Relaxed structures from a DFT study of a vacancy of O at the 180° domain wall on (010) in polar orthorhombic (Pca21) HfO2

They can include metastable forms and reference structures, such as a clean host or a free molecule. Learned potentials proposed many of the starting structures, and made any amorphous part.

The defect with the wall at one place (Hf72O143, charge +2), relaxed in r2SCAN+rVV10:
215
Lattice="5.0761 5.1789 0 -5.0761 5.1789 0 -0.0003 0.0001 44.8924" pbc="T T T"
O -1.242 1.531 0.002
O -3.778 6.255 -0.001
O 1.298 6.255 -0.001
O -1.241 6.71 0.003
Hf 0.091 2.51 1.222
Hf -2.451 5.269 1.221
Hf 2.625 5.269 1.221
Hf 0.091 7.689 1.222
O 1.824 1.867 2.208
O -0.713 5.904 2.206
O 4.363 5.904 2.206
O 1.824 7.046 2.208
O -0.834 3.36 2.786
O -3.371 4.411 2.785
O 1.705 4.411 2.785
O -0.834 8.539 2.786
Hf -2.546 2.743 3.858
Hf 2.53 2.743 3.858
Hf -0.008 5.028 3.856
Hf -0.008 10.207 3.856
O -1.256 1.387 4.806
O -3.794 6.382 4.806
O 1.282 6.382 4.806
O -1.256 6.566 4.806
O 1.28 3.806 5.201
O -1.257 3.962 5.201
O 3.819 3.962 5.2
O 1.28 8.985 5.2
Hf 0.015 2.424 6.161
Hf -2.524 5.343 6.162
Hf 2.553 5.343 6.162
Hf 0.015 7.602 6.161
O 1.851 1.905 7.134
O -0.686 5.86 7.134
O 4.39 5.86 7.134
O 1.851 7.084 7.134
O -0.677 3.269 7.851
O -3.215 4.494 7.851
O 1.861 4.494 7.851
O -0.677 8.448 7.851
Hf -2.508 2.75 8.814
Hf 2.568 2.75 8.814
Hf 0.029 5.012 8.813
Hf 0.029 10.191 8.813
O -1.239 1.371 9.787
O -3.776 6.389 9.787
O 1.3 6.389 9.787
O -1.239 6.55 9.787
O 1.307 3.785 10.178
O -1.231 3.974 10.178
O 3.845 3.974 10.178
O 1.307 8.964 10.178
Hf 0.02 2.431 11.119
Hf -2.519 5.327 11.12
Hf 2.558 5.327 11.12
Hf 0.02 7.61 11.119
O 1.716 1.799 12.215
O -0.821 5.958 12.215
O 4.255 5.958 12.216
O 1.716 6.977 12.215
O -0.667 3.321 12.768
O -3.204 4.435 12.77
O 1.872 4.435 12.77
O -0.667 8.5 12.768
Hf -2.384 2.658 13.748
Hf -4.925 5.091 13.75
Hf 0.151 5.091 13.749
Hf -2.384 7.837 13.748
O -1.235 1.419 15.007
O 1.374 3.642 14.979
O -1.162 4.101 14.983
O 3.914 4.101 14.982
O -3.773 6.323 15.013
O 1.303 6.323 15.013
O -1.235 6.598 15.007
O 1.375 8.82 14.979
Hf 0.013 2.662 16.145
Hf -2.527 5.076 16.145
Hf 2.549 5.076 16.144
Hf 0.013 7.84 16.144
O -1.738 3.285 17.186
O -4.275 4.447 17.186
O 0.803 4.446 17.188
O -1.738 8.463 17.184
O 0.837 1.845 17.812
O -1.701 5.887 17.812
O 3.376 5.887 17.811
O 0.837 7.023 17.812
Hf 0.067 0.133 18.789
Hf 0.068 5.312 18.791
Hf -2.469 7.597 18.788
Hf 2.607 7.594 18.79
O 1.344 3.782 19.802
O -1.193 3.945 19.801
O 1.345 8.959 19.797
O -1.195 9.125 19.796
O -1.232 1.358 20.204
O -3.771 6.372 20.198
O 1.307 6.366 20.2
O -1.234 6.534 20.203
Hf 0.064 2.728 21.095
Hf -2.484 4.998 21.091
Hf 2.602 4.995 21.099
Hf 0.059 7.908 21.098
O -1.752 3.275 22.139
O 0.787 4.448 22.148
O -4.315 4.466 22.122
O -1.769 8.434 22.129
O 0.738 7.064 22.838
O 0.724 1.892 22.854
O -1.826 5.822 22.857
O 3.272 5.821 22.854
Hf 0.008 5.32 23.74
Hf 2.584 7.578 23.739
Hf 0.044 0.145 23.758
Hf -2.521 7.59 23.754
O 1.344 8.968 24.726
O 1.303 3.766 24.828
O -1.191 3.924 24.817
O 3.855 3.938 24.774
O -1.262 1.369 25.187
O 1.262 6.35 25.164
O -3.805 6.373 25.213
O -1.266 6.575 25.158
Hf 2.553 5.012 26.013
Hf 0.082 7.907 26.035
Hf 0.023 2.701 26.14
Hf -2.478 5.009 26.066
O -4.199 4.404 27.067
O -1.664 3.379 27.235
O 0.938 4.296 27.281
O -1.516 8.699 27.258
O -1.772 5.996 27.712
O 3.114 5.986 27.715
O 0.688 7.045 27.785
O 0.699 1.71 27.942
Hf 4.765 5.115 28.501
Hf 2.456 2.541 28.639
Hf -0.1 5.301 28.709
Hf 2.458 7.67 28.785
O 1.106 9.08 29.722
O 3.61 4.001 29.785
O -1.421 4.083 29.817
O 1.121 3.595 29.864
O -1.218 1.392 30.054
O 1.099 6.356 30.12
O -1.718 6.642 30.154
Hf -0.182 7.93 31.124
Hf -0.246 2.837 31.209
Hf -2.704 5.037 31.228
Hf 2.393 5.013 31.158
O 0.558 9.655 32.037
O -1.999 3.366 32.118
O 3.189 3.361 32.145
O 0.614 4.498 32.141
O 0.846 1.756 32.493
O 3.232 5.996 32.702
O -1.815 5.913 32.775
O 0.645 7.09 32.756
Hf -0.106 0.166 33.775
Hf -0.075 5.376 33.838
Hf -2.6 7.616 33.798
Hf 2.42 7.618 33.848
O 1.159 3.793 34.691
O -1.384 3.989 34.697
O 3.698 3.999 34.706
O 1.144 9.008 34.692
O 1.174 1.237 35.033
O -1.341 1.382 35.094
O 1.201 6.426 35.133
O -1.349 6.577 35.135
Hf -0.093 2.773 36.11
Hf -2.635 5.043 36.112
Hf 2.456 5.021 36.127
Hf -0.09 7.966 36.131
O -1.938 3.285 37.016
O 3.154 3.286 37.039
O 0.609 4.524 37.021
O 0.61 9.714 37.025
O 0.668 1.911 37.729
O 3.197 5.896 37.743
O -1.889 5.883 37.751
O 0.647 7.101 37.756
Hf -0.047 0.184 38.776
Hf -0.048 5.359 38.771
Hf -2.584 7.619 38.778
Hf 2.489 7.627 38.771
O 1.206 3.82 39.673
O -1.331 3.981 39.674
O 3.747 3.983 39.677
O 1.207 9.003 39.676
O -1.298 1.398 40.075
O -3.837 6.408 40.078
O 1.242 6.407 40.077
O -1.297 6.573 40.081
Hf -0.026 2.758 41.08
Hf -2.563 5.043 41.079
Hf 2.513 5.044 41.077
Hf -0.024 7.936 41.079
O -1.788 3.335 42.064
O -4.325 4.464 42.065
O 0.751 4.465 42.064
O -1.788 8.513 42.064
O 0.714 1.895 42.691
O -1.823 5.903 42.691
O 3.255 5.905 42.688
O 0.714 7.074 42.691
Hf -0.068 0.101 43.724
Hf -0.068 5.279 43.724
Hf -2.603 7.691 43.724
Hf 2.472 7.691 43.724
O 1.243 3.762 44.875
O -1.296 4.024 44.868
O 3.78 4.025 44.868
O 1.243 8.941 44.875

The defect with the wall at one place (Hf72O143, charge +2), relaxed in r2SCAN+rVV10:
215
Lattice="5.0761 5.1789 0 -5.0761 5.1789 0 -0.0003 0.0001 44.8924" pbc="T T T"
O -1.346 1.531 -0.004
O 1.245 3.762 0.016
O -1.292 4.024 0.023
O 3.784 4.024 0.023
O -3.885 6.254 0
O 1.191 6.254 0
O -1.345 6.71 -0.004
O 1.245 8.94 0.015
Hf 0.016 2.512 1.167
Hf -2.519 5.279 1.167
Hf 2.557 5.279 1.167
Hf 0.016 7.691 1.167
O 1.773 1.894 2.2
O -0.768 5.905 2.204
O 4.31 5.903 2.201
O 1.773 7.073 2.2
O -0.801 3.335 2.826
O -3.341 4.463 2.825
O 1.736 4.464 2.826
O -0.801 8.515 2.825
Hf -2.564 2.757 3.811
Hf 2.514 2.757 3.811
Hf -0.025 5.044 3.813
Hf -0.025 10.222 3.812
O -1.291 1.394 4.81
O -3.827 6.407 4.813
O 1.246 6.406 4.814
O -1.291 6.577 4.816
O 1.282 3.819 5.217
O -1.258 3.983 5.213
O 3.819 3.981 5.216
O 1.281 9.002 5.215
Hf -0.004 2.44 6.113
Hf -2.541 5.362 6.115
Hf 2.537 5.358 6.12
Hf -0.001 7.627 6.12
O -0.709 5.895 7.148
O 4.377 5.883 7.14
O 1.841 7.101 7.135
O 1.821 1.911 7.161
O -0.666 3.286 7.851
O -3.198 4.534 7.866
O 1.879 4.523 7.87
O -0.65 8.464 7.875
Hf -2.498 2.787 8.76
Hf 2.581 2.773 8.78
Hf 0.032 5.021 8.764
Hf 0.047 10.221 8.779
O -1.239 1.397 9.756
O 1.287 6.426 9.758
O -1.248 6.561 9.797
O -3.762 6.415 9.856
O -3.731 3.829 10.2
O 1.33 3.793 10.201
O -1.209 3.998 10.184
O 3.873 3.987 10.194
Hf 0.069 7.617 11.043
Hf 0.012 2.436 11.093
Hf -2.482 5.345 11.115
Hf 2.564 5.375 11.054
O 4.308 5.91 12.115
O 1.846 7.091 12.134
O -0.74 5.992 12.186
O 1.647 1.759 12.392
O -0.699 3.358 12.747
O 1.877 4.5 12.753
O -0.589 8.541 12.775
O -3.145 4.478 12.856
Hf 2.733 2.836 13.683
Hf 0.094 5.012 13.734
Hf 0.114 10.212 13.664
Hf -2.406 2.752 13.767
O -0.873 1.459 14.737
O 1.388 6.358 14.769
O -1.369 6.567 14.835
O 1.366 3.595 15.028
O -1.122 3.996 15.107
O 3.909 4.078 15.077
O -3.694 3.903 15.171
Hf 0.033 7.668 16.106
Hf 2.59 5.303 16.18
Hf 0.033 2.535 16.252
Hf -2.274 5.114 16.39
O -3.282 6.89 16.948
O 1.807 7.048 17.103
O -0.617 5.979 17.171
O 4.266 5.989 17.177
O -1.062 3.515 17.636
O 1.563 4.299 17.614
O -0.911 8.549 17.663
O -3.455 4.407 17.83
Hf 2.47 2.7 18.753
Hf -0.105 10.186 18.827
Hf -2.665 2.726 18.857
Hf -0.06 5.01 18.879
O -1.317 1.394 19.733
O 1.231 6.349 19.728
O -3.855 6.373 19.679
O -1.321 6.544 19.704
O 1.188 3.765 20.064
O -1.363 3.936 20.119
O 3.682 3.922 20.076
O 1.148 8.966 20.166
Hf -0.063 2.409 21.138
Hf -2.627 5.322 21.134
Hf 2.484 5.318 21.152
Hf -0.092 7.576 21.153
O 1.769 1.89 22.038
O -0.779 5.819 22.038
O 4.317 5.82 22.036
O 1.754 7.062 22.055
O 1.706 4.446 22.744
O -0.814 3.252 22.764
O -3.344 4.465 22.771
O -0.831 8.451 22.754
Hf -2.643 2.727 23.795
Hf 2.429 2.726 23.798
Hf -0.109 4.992 23.794
Hf -0.099 10.175 23.801
O -3.889 6.369 24.695
O 1.186 6.363 24.693
O -1.351 6.534 24.689
O 3.726 6.531 24.691
O 1.149 3.779 25.091
O -1.389 3.944 25.097
O 3.686 3.943 25.091
O 1.147 8.956 25.095
Hf -0.115 2.416 26.105
Hf -2.651 5.31 26.104
Hf 2.424 5.31 26.101
Hf -0.115 7.592 26.103
O 1.655 1.842 27.082
O -0.885 5.885 27.082
O 4.192 5.885 27.081
O 1.655 7.02 27.082
O -0.846 3.282 27.709
O -3.386 4.444 27.707
O 1.689 4.444 27.705
O -0.846 8.462 27.706
Hf -2.598 2.659 28.749
Hf 2.479 2.66 28.748
Hf -0.057 5.074 28.749
Hf -0.057 10.253 28.748
O -1.35 1.417 29.887
O 1.117 3.64 29.914
O -1.423 4.099 29.911
O 3.654 4.099 29.91
O -3.888 6.322 29.88
O 1.189 6.322 29.88
O -1.35 6.596 29.887
O 1.117 8.819 29.914
Hf -0.201 2.657 31.145
Hf -2.736 5.09 31.143
Hf 2.341 5.089 31.143
Hf -0.201 7.836 31.145
O -1.919 3.319 32.124
O 3.157 3.319 32.124
O 0.617 4.436 32.122
O 0.617 9.614 32.122
O 0.772 1.799 32.68
O -1.767 5.956 32.679
O 3.309 5.956 32.679
O 0.771 6.978 32.68
Hf -0.067 0.147 33.772
Hf -0.067 5.326 33.772
Hf -2.606 7.608 33.774
Hf 2.47 7.608 33.774
O 1.184 3.785 34.715
O -1.355 3.973 34.715
O 3.721 3.973 34.715
O 1.184 8.964 34.715
O -3.885 6.389 35.106
O 1.191 6.389 35.106
O -1.347 6.548 35.106
O 3.729 6.548 35.106
Hf -0.078 2.749 36.078
Hf -2.615 5.011 36.079
Hf 2.461 5.011 36.079
Hf -0.078 7.928 36.078
O -1.91 3.268 37.041
O 3.166 3.268 37.041
O 0.628 4.494 37.041
O 0.628 9.672 37.041
O 0.637 1.905 37.758
O -1.902 5.859 37.759
O 3.175 5.858 37.759
O 0.637 7.084 37.758
Hf -0.063 0.164 38.73
Hf -0.063 5.342 38.73
Hf -2.602 7.602 38.731
Hf 2.474 7.602 38.731
O 1.209 3.806 39.691
O -1.33 3.961 39.691
O 3.747 3.961 39.691
O 1.209 8.985 39.691
O -1.331 1.386 40.086
O -3.869 6.381 40.086
O 1.207 6.381 40.086
O -1.331 6.565 40.086
Hf -0.041 2.743 41.034
Hf -2.579 5.027 41.035
Hf 2.497 5.027 41.035
Hf -0.041 7.922 41.034
O -1.755 3.359 42.105
O -4.294 4.411 42.105
O 0.782 4.411 42.105
O -1.755 8.538 42.105
O 0.664 1.868 42.684
O -1.876 5.904 42.686
O 3.2 5.904 42.686
O 0.664 7.046 42.684
Hf 2.398 2.51 43.669
Hf -0.137 5.269 43.67
Hf 4.939 5.269 43.67
Hf 2.397 7.689 43.669

The defect with the wall at one place (Hf72O143, charge +2), relaxed in r2SCAN+rVV10:
215
Lattice="5.0761 5.1789 0 -5.0761 5.1789 0 -0.0003 0.0001 44.8924" pbc="T T T"
O -1.313 1.513 0.001
O 1.263 3.746 0.018
O -1.277 4.006 0.004
O 3.799 4.006 0.004
O -1.313 6.691 0.002
O 1.263 8.925 0.018
Hf 0.046 2.489 1.177
Hf -2.498 5.253 1.176
Hf 2.578 5.253 1.176
Hf 0.046 7.668 1.177
O 1.793 1.858 2.203
O -0.742 5.87 2.201
O 4.335 5.869 2.2
O 1.793 7.037 2.203
O -0.798 3.302 2.822
O -3.334 4.424 2.822
O 1.742 4.424 2.822
O -0.798 8.481 2.822
Hf -2.556 2.72 3.825
Hf 2.521 2.72 3.825
Hf -0.018 5.004 3.822
Hf -0.018 10.184 3.822
O -1.284 1.354 4.815
O -3.821 6.365 4.816
O 1.255 6.365 4.816
O -1.284 6.534 4.817
O 1.281 3.778 5.216
O -1.257 3.94 5.216
O 3.82 3.94 5.216
O 1.281 8.958 5.216
Hf -0.003 2.4 6.129
Hf -2.541 5.315 6.131
Hf 2.536 5.315 6.132
Hf -0.001 7.579 6.13
O 4.37 5.84 7.147
O 1.832 7.05 7.147
O 1.826 1.867 7.154
O -0.709 5.843 7.151
O -0.674 3.233 7.868
O -3.21 4.475 7.87
O 1.865 4.473 7.869
O -0.671 8.413 7.869
Hf -2.512 2.725 8.786
Hf 2.567 2.724 8.787
Hf 0.025 4.98 8.785
Hf 0.03 10.163 8.784
O -1.258 1.336 9.794
O -3.791 6.364 9.817
O 1.28 6.363 9.791
O -1.261 6.517 9.805
O 1.32 3.75 10.207
O -1.221 3.946 10.199
O 3.858 3.945 10.194
O 1.321 8.941 10.204
Hf 0.013 2.388 11.093
Hf -2.517 5.298 11.105
Hf 2.557 5.298 11.095
Hf 0.021 7.579 11.087
O -0.805 5.935 12.22
O 4.273 5.909 12.205
O 1.742 6.966 12.182
O 1.694 1.754 12.275
O -0.667 3.292 12.777
O -3.162 4.43 12.824
O 1.888 4.415 12.806
O -0.634 8.482 12.793
Hf -2.403 2.646 13.705
Hf 0.113 4.988 13.72
Hf -4.92 5.051 13.744
Hf -2.363 7.852 13.721
O -1.18 1.415 14.875
O 1.327 6.246 14.905
O -1.204 6.567 14.934
O 1.404 8.753 15.049
O 1.389 3.55 15.072
O -1.114 4.012 15.106
O 3.933 4.062 15.053
O -3.779 6.19 15.149
Hf 2.553 5.153 16.083
Hf 0.07 7.68 16.128
Hf 0.024 2.457 16.209
Hf -2.427 5.089 16.196
O 3.703 6.208 17.392
O -1.157 3.573 17.548
O -3.699 4.117 17.473
O 1.393 4.135 17.492
O 1.197 6.694 17.526
O -1.126 8.774 17.468
O -1.361 6.218 17.565
O 1.07 1.511 17.861
Hf 4.948 5.065 18.551
Hf -2.559 2.626 18.717
Hf 2.56 2.653 18.655
Hf 0.03 5.099 18.669
O -1.17 1.496 19.942
O 1.12 3.531 19.925
O 3.638 4.136 19.865
O -1.391 4.208 19.944
O 1.14 8.957 19.881
O 1.069 6.316 20.07
O -1.813 6.727 20.206
Hf 2.357 5.06 21.214
Hf -0.201 7.901 21.19
Hf -0.281 2.815 21.269
Hf -2.706 5.109 21.31
O 0.572 9.633 22.119
O -1.965 3.446 22.22
O 3.21 3.426 22.218
O 0.653 4.467 22.218
O 0.923 1.729 22.488
O 3.334 6.096 22.657
O -1.721 5.991 22.794
O 0.739 7.051 22.756
Hf -0.101 0.173 23.807
Hf -2.597 7.642 23.834
Hf -0.059 5.381 23.889
Hf 2.432 7.647 23.889
O 1.143 9.008 24.749
O 1.158 3.795 24.758
O -1.382 4.023 24.766
O 3.694 4.03 24.761
O 1.175 1.243 25.064
O -1.345 1.402 25.127
O 1.203 6.436 25.177
O -1.349 6.603 25.179
Hf -0.102 2.785 26.164
Hf 2.451 5.035 26.181
Hf -2.641 5.062 26.163
Hf -0.094 7.981 26.182
O -1.946 3.298 27.07
O 3.15 3.3 27.094
O 0.603 4.537 27.077
O 0.603 9.732 27.077
O 0.668 1.922 27.782
O -1.891 5.897 27.807
O 3.198 5.912 27.797
O 0.645 7.114 27.811
Hf -0.049 0.202 28.831
Hf -0.052 5.376 28.826
Hf -2.586 7.627 28.833
Hf 2.486 7.635 28.826
O 1.204 3.842 29.713
O -1.333 3.982 29.715
O 3.744 3.985 29.718
O 1.204 9.025 29.715
O 1.228 1.262 30.145
O -1.308 1.389 30.142
O 1.231 6.439 30.144
O -1.308 6.563 30.149
Hf -0.051 2.789 31.124
Hf -2.588 5.034 31.123
Hf 2.487 5.035 31.121
Hf -0.049 7.967 31.124
O -1.907 3.281 32.045
O 3.17 3.28 32.045
O -4.442 4.538 32.046
O 0.633 4.539 32.045
O 0.656 1.935 32.788
O -1.882 5.88 32.789
O 3.196 5.881 32.786
O 0.656 7.114 32.788
Hf -0.028 0.193 33.783
Hf -0.029 5.371 33.783
Hf -2.566 7.62 33.782
Hf 2.51 7.619 33.782
O 1.233 3.839 34.688
O -1.304 3.969 34.688
O 3.772 3.97 34.688
O 1.234 9.018 34.688
O -1.291 1.377 35.119
O -3.828 6.43 35.119
O 1.248 6.43 35.119
O -1.291 6.556 35.12
Hf -0.026 2.778 36.075
Hf -2.564 5.026 36.074
Hf 2.512 5.026 36.074
Hf -0.026 7.957 36.075
O -1.875 3.279 37.023
O 3.201 3.279 37.023
O -4.412 4.521 37.023
O 0.664 4.521 37.023
O 0.665 1.927 37.757
O -1.871 5.87 37.757
O 3.205 5.87 37.757
O 0.666 7.105 37.757
Hf -0.026 0.178 38.733
Hf -0.026 5.357 38.733
Hf -2.564 7.615 38.731
Hf 2.513 7.615 38.731
O 1.241 3.818 39.681
O -1.296 3.971 39.681
O 3.78 3.971 39.681
O 1.241 8.997 39.681
O -1.292 1.393 40.08
O -3.829 6.396 40.08
O 1.247 6.396 40.08
O -1.292 6.572 40.08
Hf -0.008 2.751 41.039
Hf -2.547 5.033 41.035
Hf 2.53 5.033 41.035
Hf -0.008 7.93 41.039
O -1.737 3.355 42.093
O -4.273 4.427 42.092
O 0.803 4.427 42.092
O -1.737 8.534 42.093
O 0.692 1.876 42.686
O -1.843 5.905 42.682
O 3.233 5.905 42.682
O 0.692 7.055 42.686
Hf 2.437 2.504 43.678
Hf -0.109 5.263 43.676
Hf 4.968 5.263 43.676
Hf 2.436 7.683 43.678
O -3.848 6.24 44.886
O 1.228 6.24 44.886

The defect with the wall at one place (Hf72O143, charge +2), relaxed in r2SCAN+rVV10:
215
Lattice="5.0761 5.1789 0 -5.0761 5.1789 0 -0.0003 0.0001 44.8924" pbc="T T T"
O 1.262 3.753 0.004
O -1.276 4.013 0.003
O 3.8 4.013 0.003
O 1.262 8.931 0.004
Hf 0.046 2.502 1.179
Hf -2.493 5.262 1.179
Hf 2.584 5.262 1.179
Hf 0.046 7.682 1.179
O 1.791 1.873 2.199
O -0.747 5.891 2.199
O 4.33 5.891 2.199
O 1.791 7.051 2.2
O -0.819 3.325 2.813
O -3.357 4.439 2.813
O 1.719 4.439 2.813
O -0.819 8.503 2.813
Hf -2.575 2.741 3.825
Hf 2.501 2.741 3.826
Hf -0.037 5.022 3.825
Hf -0.037 10.201 3.825
O -1.306 1.375 4.811
O -3.844 6.388 4.811
O 1.232 6.388 4.811
O -1.306 6.554 4.812
O 1.255 3.802 5.213
O -1.283 3.961 5.213
O 3.793 3.961 5.213
O 1.255 8.981 5.213
Hf -0.03 2.423 6.132
Hf -2.568 5.339 6.132
Hf 2.508 5.339 6.132
Hf -0.03 7.602 6.132
O 1.805 1.9 7.14
O -0.734 5.863 7.141
O 4.344 5.861 7.138
O 1.806 7.079 7.139
O -0.714 3.255 7.869
O -3.252 4.506 7.869
O 1.824 4.506 7.87
O -0.713 8.435 7.869
Hf -2.565 2.756 8.79
Hf 2.513 2.757 8.79
Hf -0.026 5.005 8.791
Hf -0.026 10.184 8.789
O -1.313 1.355 9.779
O -3.848 6.406 9.785
O 1.224 6.403 9.781
O -1.313 6.538 9.785
O 1.257 3.801 10.207
O -1.283 3.958 10.203
O 3.795 3.956 10.204
O 1.256 8.986 10.205
Hf -0.038 2.416 11.086
Hf -2.575 5.342 11.089
Hf 2.503 5.338 11.091
Hf -0.035 7.603 11.09
O -0.769 5.89 12.141
O 4.317 5.874 12.131
O 1.78 7.061 12.124
O 1.755 1.869 12.164
O -0.713 3.268 12.822
O -3.236 4.508 12.841
O 1.836 4.491 12.84
O -0.695 8.446 12.843
Hf -2.533 2.751 13.731
Hf -0.002 4.997 13.732
Hf 2.556 2.741 13.755
Hf 0.016 10.206 13.753
O -1.284 1.397 14.777
O 1.24 6.376 14.775
O -1.284 6.553 14.83
O -3.815 6.353 14.911
O 3.822 4.017 15.14
O 1.296 8.922 15.146
O 1.28 3.72 15.15
O -1.249 4.009 15.154
Hf 2.478 5.321 16.042
Hf -0.05 2.428 16.113
Hf -2.538 5.28 16.127
Hf -0.005 7.62 16.054
O 3.988 6.063 17.228
O 1.511 6.884 17.288
O -1.079 6.157 17.397
O 1.357 1.599 17.548
O -0.757 8.663 17.637
O -0.842 3.45 17.668
O -3.312 4.316 17.699
O 1.719 4.335 17.661
Hf -2.368 7.888 18.629
Hf 0.042 10.279 18.576
Hf -2.449 2.675 18.721
Hf 0.105 5.046 18.689
O -0.911 1.5 19.821
O 3.784 4.167 19.906
O 1.267 3.457 19.954
O -1.248 4.177 19.994
O 1.265 6.303 19.966
O 1.27 8.923 19.95
O -1.638 6.684 20.111
Hf 2.443 5.035 21.216
Hf -0.086 7.865 21.185
Hf -0.169 2.729 21.279
Hf -2.585 5.101 21.331
O 3.365 3.432 22.235
O 0.803 4.368 22.239
O 0.747 9.531 22.189
O -1.805 3.467 22.257
O 1.145 1.628 22.4
O 3.573 6.139 22.544
O -1.496 6.035 22.718
O 0.973 6.928 22.662
Hf 0.004 0.118 23.79
Hf -2.485 7.61 23.81
Hf 0.06 5.334 23.875
Hf 2.543 7.622 23.863
O 1.261 3.737 24.759
O -1.281 4.013 24.768
O 3.792 4.01 24.757
O 1.246 8.943 24.758
O -3.798 6.37 25.021
O -1.25 1.376 25.092
O 1.302 6.39 25.149
O -1.249 6.577 25.15
Hf -0.013 2.75 26.156
Hf -2.549 5.031 26.158
Hf 2.544 5.002 26.178
Hf 0 7.942 26.178
O -1.846 3.27 27.067
O -4.378 4.518 27.071
O 0.7 4.501 27.071
O -1.827 8.45 27.089
O 0.773 1.882 27.759
O -1.788 5.875 27.79
O 3.3 5.892 27.778
O 0.749 7.073 27.795
Hf 0.036 0.171 28.823
Hf 0.034 5.345 28.82
Hf -2.501 7.6 28.826
Hf 2.572 7.608 28.822
O 1.282 3.81 29.706
O -1.256 3.959 29.708
O 3.822 3.962 29.709
O 1.282 8.995 29.707
O -1.227 1.362 30.131
O -3.768 6.414 30.132
O 1.312 6.412 30.135
O -1.227 6.537 30.138
Hf 0.023 2.765 31.12
Hf -2.514 5.008 31.12
Hf 2.562 5.009 31.118
Hf 0.025 7.943 31.119
O -1.835 3.257 32.038
O -4.372 4.516 32.038
O 0.704 4.516 32.038
O -1.835 8.434 32.038
O 0.725 1.91 32.779
O -1.815 5.861 32.781
O 3.263 5.863 32.778
O 0.724 7.089 32.78
Hf 0.032 0.171 33.779
Hf 0.032 5.35 33.779
Hf -2.506 7.601 33.779
Hf 2.57 7.6 33.779
O 1.288 3.818 34.682
O -1.25 3.953 34.682
O 3.826 3.953 34.682
O 1.288 8.997 34.682
O -1.234 1.358 35.112
O -3.772 6.413 35.112
O 1.304 6.412 35.112
O -1.234 6.537 35.113
Hf 0.024 2.762 36.073
Hf -2.514 5.008 36.073
Hf 2.562 5.008 36.073
Hf 0.024 7.941 36.073
O -1.829 3.262 37.018
O -4.366 4.508 37.018
O 0.71 4.508 37.018
O -1.828 8.441 37.018
O 0.708 1.911 37.752
O -1.829 5.859 37.752
O 3.247 5.859 37.751
O 0.709 7.09 37.751
Hf 0.011 0.166 38.731
Hf 0.011 5.344 38.731
Hf -2.527 7.604 38.731
Hf 2.549 7.604 38.731
O 1.272 3.807 39.676
O -1.266 3.962 39.676
O 3.81 3.962 39.676
O 1.272 8.986 39.676
O -1.26 1.381 40.076
O -3.798 6.389 40.076
O 1.279 6.389 40.076
O -1.26 6.559 40.076
Hf 0.017 2.745 41.037
Hf -2.521 5.024 41.036
Hf 2.555 5.024 41.036
Hf 0.017 7.924 41.037
O -1.723 3.342 42.084
O -4.261 4.427 42.084
O 0.815 4.427 42.084
O -1.723 8.521 42.084
O 0.707 1.872 42.683
O -1.831 5.897 42.682
O 3.245 5.897 42.682
O 0.707 7.051 42.683
Hf 2.447 2.505 43.678
Hf -0.091 5.262 43.678
Hf 4.985 5.262 43.678
Hf 2.447 7.684 43.678
O -1.3 1.518 44.888
O -3.838 6.248 44.887
O 1.239 6.248 44.887
O -1.3 6.697 44.888
